Relaxed structures from a DFT study of a free-standing (101) film of 5 cation layers cut from tetragonal (P42/nmc) Hf0.5Zr0.5O2; indexed on a 3.6 × 3.6 × 5.2 Å cell, Hf and Zr in alternate planes, with 1 × (O replaced by 2 Cl) on each face per 45 Å² cell

They can include metastable forms, forms that only their symmetry keeps from distorting, and reference structures, such as a clean host or a free molecule. Many lattices were held, and may come from another functional. Learned potentials proposed many of the starting structures, and made any amorphous part.

A film (4 Cl, 10 Hf, 38 O and 10 Zr atoms), relaxed in r2SCAN+rVV10:
62
Lattice="7.1594 0 0 3.5797 6.2971 0 0 0 31.1" pbc="T T F"
Cl 4.836 1.814 7.021
Cl 0.306 0.079 7.976
O 3.483 0.166 9.089
O 8.975 3.587 9.063
O 5.46 3.745 9.146
Zr 5.298 1.484 9.364
Hf 7.25 4.531 9.633
Zr 1.887 1.442 9.785
Hf 3.62 4.477 9.803
O 7.116 2.105 10.251
O 3.688 2.387 10.297
O 9.205 5.879 10.402
O 5.034 5.878 10.61
O 7.199 4.438 11.621
O 3.501 4.356 11.845
O 1.861 1.725 11.935
O 5.366 1.596 12.135
Zr 8.993 5.713 12.53
Hf 3.643 2.481 12.648
Hf 7.169 2.509 12.587
Zr 5.365 5.662 12.61
O 3.556 0.211 13.222
O 7.215 0.291 13.165
O 5.439 3.777 13.44
O 8.823 3.798 13.481
O 7.136 2.333 14.679
O 3.587 2.368 14.661
O 8.979 5.949 14.923
O 5.352 5.894 14.967
Hf 3.581 0.462 15.532
Zr 5.372 3.647 15.547
Zr 8.94 3.624 15.516
Hf 7.17 0.477 15.563
O 7.172 4.536 16.102
O 3.561 4.462 16.176
O 1.825 1.747 16.405
O 5.337 1.728 16.398
O 3.534 0.304 17.637
O 7.235 0.306 17.59
O 8.887 3.843 17.912
O 5.411 3.909 17.869
Zr 5.325 1.602 18.421
Zr 1.794 1.6 18.505
Hf 3.545 4.687 18.547
Hf 7.164 4.742 18.467
O 3.595 2.534 18.88
O 7.099 2.396 19.162
O 9.046 6.014 19.26
O 5.299 5.95 19.446
O 7.407 4.555 20.478
O 3.349 4.481 20.683
O 5.253 1.734 20.776
O 1.863 2.045 20.812
Hf 7.078 2.653 21.268
Zr 8.922 5.923 21.297
Zr 5.321 5.809 21.455
Hf 3.664 2.612 21.733
O 3.5 0.39 21.954
O 7.162 0.54 21.984
O 5.471 3.883 22.038
Cl 8.573 3.966 23.092
Cl 4.032 2.319 24.079

A film (4 Cl, 10 Hf, 38 O and 10 Zr atoms), relaxed in r2SCAN+rVV10:
62
Lattice="7.1594 0 0 3.5797 6.2971 0 0 0 30.6" pbc="T T F"
Cl 3.563 2.13 6.996
Cl 7.165 0.203 7.469
O 5.436 3.65 8.661
O 8.911 3.661 8.67
O 3.606 0.117 8.802
Zr 1.934 1.479 9.153
Zr 5.267 1.475 9.174
Hf 7.17 4.472 9.222
Hf 3.595 4.477 9.314
O 7.181 2.112 9.8
O 3.595 2.43 9.913
O 5.057 5.878 10.024
O 9.309 5.882 10.043
O 7.175 4.428 11.198
O 3.606 4.378 11.38
O 1.852 1.646 11.507
O 5.344 1.655 11.504
Hf 7.179 2.481 12.109
Zr 5.355 5.684 12.078
Zr 8.999 5.683 12.097
Hf 3.594 2.495 12.177
O 3.595 0.208 12.742
O 7.179 0.303 12.682
O 5.46 3.77 12.986
O 8.904 3.765 12.98
O 7.186 2.328 14.196
O 3.603 2.351 14.2
O 5.36 5.908 14.461
O 8.993 5.923 14.459
Hf 3.587 0.446 15.047
Zr 5.385 3.641 15.049
Hf 7.184 0.472 15.097
Zr 8.959 3.608 15.055
O 7.18 4.525 15.619
O 3.585 4.458 15.695
O 1.837 1.737 15.941
O 5.38 1.722 15.914
O 7.257 0.292 17.12
O 3.559 0.296 17.153
O 8.905 3.844 17.422
O 5.427 3.899 17.409
Zr 5.342 1.6 17.939
Zr 1.809 1.587 18.038
Hf 7.18 4.737 17.988
Hf 3.563 4.678 18.074
O 3.607 2.523 18.402
O 7.12 2.386 18.687
O 9.064 6.011 18.785
O 5.325 5.946 18.973
O 7.429 4.547 19.999
O 3.37 4.475 20.206
O 5.27 1.732 20.3
O 1.882 2.039 20.34
Hf 7.096 2.649 20.792
Zr 8.94 5.919 20.818
Zr 5.34 5.805 20.982
Hf 3.683 2.607 21.259
O 3.52 0.384 21.479
O 7.18 0.535 21.507
O 5.491 3.879 21.564
Cl 8.593 3.962 22.615
Cl 4.052 2.313 23.604

A film (4 Cl, 10 Hf, 38 O and 10 Zr atoms), relaxed in r2SCAN+rVV10:
62
Lattice="7.1594 0 0 3.5797 6.2971 0 0 0 31" pbc="T T F"
Cl 4.91 1.959 6.976
Cl 0.477 0.378 7.934
O 9.05 3.71 9.024
O 5.611 3.962 9.048
O 3.564 0.407 9.093
Zr 5.402 1.662 9.316
Hf 7.376 4.758 9.583
Zr 2.005 1.655 9.752
Hf 3.736 4.677 9.757
O 9.353 6.045 10.207
O 3.85 2.641 10.261
O 7.163 2.331 10.357
O 5.093 6.013 10.576
O 7.384 4.786 11.572
O 2.025 1.842 11.794
O 3.477 4.553 11.883
O 5.341 1.533 12.107
Hf 7.218 2.565 12.481
Zr 9.024 5.798 12.527
Hf 3.725 2.619 12.623
Zr 5.433 5.763 12.565
O 5.608 3.799 13.139
O 7.396 0.579 13.157
O 3.474 0.401 13.398
O 8.746 3.681 13.442
O 3.759 2.69 14.639
O 9.119 5.923 14.617
O 6.986 2.452 14.886
O 5.238 5.651 14.928
Hf 3.587 0.424 15.493
Hf 7.172 0.478 15.505
Zr 8.944 3.604 15.469
Zr 5.401 3.655 15.53
O 1.948 1.607 16.078
O 7.346 4.759 16.1
O 5.184 1.431 16.378
O 3.352 4.604 16.365
O 7.304 0.478 17.606
O 5.445 3.85 17.552
O 3.329 0.308 17.839
O 8.784 3.469 17.875
Zr 5.305 1.35 18.399
Zr 1.739 1.496 18.41
Hf 3.526 4.589 18.451
Hf 7.146 4.602 18.555
O 8.992 5.706 18.945
O 3.767 2.592 19.101
O 6.81 2.503 19.194
O 5.188 5.514 19.434
O 1.723 1.866 20.406
O 5.229 1.295 20.734
O 7.389 4.478 20.664
O 3.144 4.417 20.814
Hf 3.53 2.403 21.24
Hf 6.991 2.395 21.234
Zr 5.254 5.492 21.438
Zr 8.861 5.735 21.658
O 3.239 0.384 21.937
O 7.265 0.418 21.878
O 5.307 3.488 21.994
Cl 8.791 3.028 23.058
Cl 8.891 6.16 24.024
